Relaxed structures from a DFT study of HF adsorbed on a free monolayer of h-BN

They can include metastable forms and reference structures, such as a clean host or a free molecule. Learned potentials proposed many of the starting structures, and made any amorphous part.

A slab (25 B, 1 F, 1 H and 25 N atoms), relaxed in r2SCAN+rVV10 with the first atom held:
52
Lattice="12.5026 0 0 -6.2513 10.8276 0 0 0 17" pbc="T T F"
B 0 1.444 5.028
N 1.25 0.724 5.026
N 3.75 0.725 5.032
N 6.251 0.725 5.035
N 8.752 0.724 5.03
N 11.252 0.724 5.026
B 2.5 1.446 5.032
B 5.001 1.446 5.035
B 7.501 1.446 5.035
B 10.002 1.444 5.031
N 0 2.89 5.034
N 2.5 2.89 5.033
N 5.001 2.89 5.034
N 7.502 2.89 5.036
N 10.002 2.89 5.037
B 1.251 3.611 5.038
B 3.751 3.612 5.034
B 6.251 3.612 5.036
B 8.751 3.611 5.041
N 1.25 5.056 5.038
N 3.751 5.056 5.031
N 6.251 5.056 5.032
N 8.751 5.056 5.039
B 2.502 5.779 5.034
B 5.001 5.778 5.032
B 7.499 5.779 5.035
N -2.501 7.221 5.039
N 0 7.221 5.04
N 2.501 7.221 5.032
N 5.001 7.221 5.029
N 7.501 7.221 5.031
B -3.753 7.944 5.034
B -1.251 7.944 5.042
B 1.252 7.944 5.035
B 3.751 7.943 5.03
B 6.25 7.943 5.03
N -3.751 9.387 5.029
N -1.251 9.386 5.036
N 1.25 9.387 5.032
N 3.751 9.387 5.028
N 6.251 9.387 5.026
B -5.002 10.108 5.028
B -2.501 10.109 5.034
B 0 10.109 5.036
B 2.501 10.108 5.031
B 5.001 10.108 5.027
B -1.25 3.602 5.055
N -1.25 5.056 5.118
B -2.509 5.782 5.058
B 0.008 5.782 5.058
H -1.251 5.055 7.04
F -1.251 5.057 7.975

A slab (25 B, 1 F, 1 H and 25 N atoms), relaxed in r2SCAN+rVV10 with the first atom held:
52
Lattice="12.5026 0 0 -6.2513 10.8276 0 0 0 17" pbc="T T F"
B 0 1.444 5.028
N 1.25 0.724 5.025
N 3.751 0.724 5.027
N 6.251 0.725 5.03
N 8.752 0.725 5.029
N 11.253 0.724 5.025
B 2.501 1.444 5.029
B 5.001 1.446 5.031
B 7.502 1.446 5.032
B 10.002 1.446 5.03
N 0 2.89 5.034
N 2.501 2.89 5.034
N 5.001 2.89 5.032
N 7.502 2.89 5.03
N 10.003 2.89 5.031
B -1.251 3.611 5.037
B 3.752 3.611 5.037
B 6.252 3.612 5.031
B 8.752 3.612 5.031
N -1.25 5.056 5.035
N 3.751 5.056 5.035
N 6.252 5.056 5.027
N 8.752 5.056 5.028
B -2.503 5.779 5.031
B 5.003 5.779 5.03
B 7.502 5.778 5.028
N -2.501 7.221 5.028
N 0 7.221 5.036
N 2.501 7.221 5.035
N 5.002 7.221 5.027
N 7.502 7.221 5.025
B -3.751 7.943 5.027
B -1.252 7.944 5.031
B 1.25 7.944 5.038
B 3.753 7.944 5.03
B 6.252 7.943 5.026
N -3.751 9.387 5.025
N -1.25 9.387 5.028
N 1.25 9.386 5.032
N 3.751 9.387 5.027
N 6.252 9.387 5.024
B -5.001 10.108 5.026
B -2.501 10.108 5.027
B 0 10.109 5.032
B 2.501 10.109 5.031
B 5.002 10.108 5.026
B 1.25 3.602 5.053
N 1.25 5.056 5.115
B -0.008 5.782 5.055
B 2.509 5.782 5.054
H 1.258 5.058 7.035
F 1.265 5.061 7.97

A slab (25 B, 1 F, 1 H and 25 N atoms), relaxed in r2SCAN+rVV10 with the first atom held:
52
Lattice="12.5026 0 0 -6.2513 10.8276 0 0 0 17" pbc="T T F"
B 0 1.444 5.028
N 1.25 0.732 5.012
N 3.751 0.732 5.022
N 6.251 0.732 5.026
N 8.752 0.732 5.022
N 11.252 0.732 5.013
B 2.502 1.453 5.022
B 5.001 1.454 5.025
B 7.501 1.454 5.025
B 10.001 1.453 5.022
N 2.501 2.898 5.021
N 5.001 2.898 5.022
N 7.501 2.898 5.022
N 10.002 2.898 5.021
B -1.259 3.624 5.038
B 1.259 3.625 5.038
B 3.753 3.621 5.023
B 6.251 3.62 5.024
B 8.75 3.621 5.023
N -1.251 5.063 5.025
N 1.251 5.063 5.025
N 3.751 5.063 5.022
N 6.251 5.063 5.023
N 8.752 5.063 5.022
B -2.503 5.787 5.024
B 0 5.786 5.03
B 2.503 5.787 5.024
B 5.002 5.785 5.023
B 7.501 5.785 5.023
N -2.501 7.229 5.023
N 0 7.228 5.028
N 2.501 7.229 5.023
N 5.001 7.229 5.02
N 7.502 7.229 5.02
B 6.251 7.95 5.019
B -3.751 7.95 5.021
B -1.251 7.951 5.027
B 1.251 7.951 5.027
B 3.751 7.95 5.022
N -3.751 9.394 5.018
N -1.25 9.394 5.026
N 1.25 9.394 5.026
N 3.751 9.394 5.018
N 6.251 9.394 5.013
B -5.001 10.114 5.014
B -2.501 10.116 5.023
B 0 10.116 5.028
B 2.501 10.116 5.024
B 5.001 10.114 5.015
N 0 2.897 5.092
H 0.004 2.887 7.01
F 0.008 2.881 7.946

A slab (25 B and 25 N atoms), relaxed in r2SCAN+rVV10 with the first atom held:
50
Lattice="12.5026 0 0 -6.2513 10.8276 0 0 0 17" pbc="T T F"
B 0 1.444 5.028
N 6.251 5.053 4.949
N 1.25 0.722 5.015
N 3.751 0.722 4.968
N 6.251 0.722 4.95
N 8.752 0.722 4.968
N 11.252 0.722 5.016
B 2.501 1.444 4.991
B 5.001 1.444 4.956
B 7.502 1.444 4.956
B 10.002 1.444 4.99
N 0 2.888 5.016
N 2.5 2.888 4.985
N 5.001 2.888 4.955
N 7.502 2.888 4.953
N 10.002 2.888 4.983
B -1.25 3.609 4.991
B 1.25 3.609 4.992
B 3.751 3.609 4.965
B 6.251 3.609 4.95
B 8.752 3.609 4.962
N -1.25 5.053 4.97
N 1.25 5.053 4.971
N 3.751 5.053 4.959
N 8.752 5.053 4.954
B -2.501 5.775 4.958
B 0 5.775 4.966
B 2.5 5.775 4.961
B 5.001 5.775 4.953
B 7.502 5.775 4.951
N -2.501 7.219 4.953
N 0 7.219 4.957
N 2.5 7.219 4.957
N 5.001 7.219 4.957
N 7.501 7.219 4.955
B -3.751 7.94 4.958
B -1.25 7.94 4.954
B 1.25 7.94 4.955
B 3.751 7.94 4.96
B 6.251 7.94 4.964
N -3.751 9.384 4.969
N -1.25 9.384 4.952
N 1.25 9.384 4.953
N 3.751 9.384 4.971
N 6.251 9.384 4.984
B -5.001 10.106 4.991
B -2.501 10.106 4.963
B 0 10.106 4.951
B 2.5 10.106 4.964
B 5.001 10.106 4.992
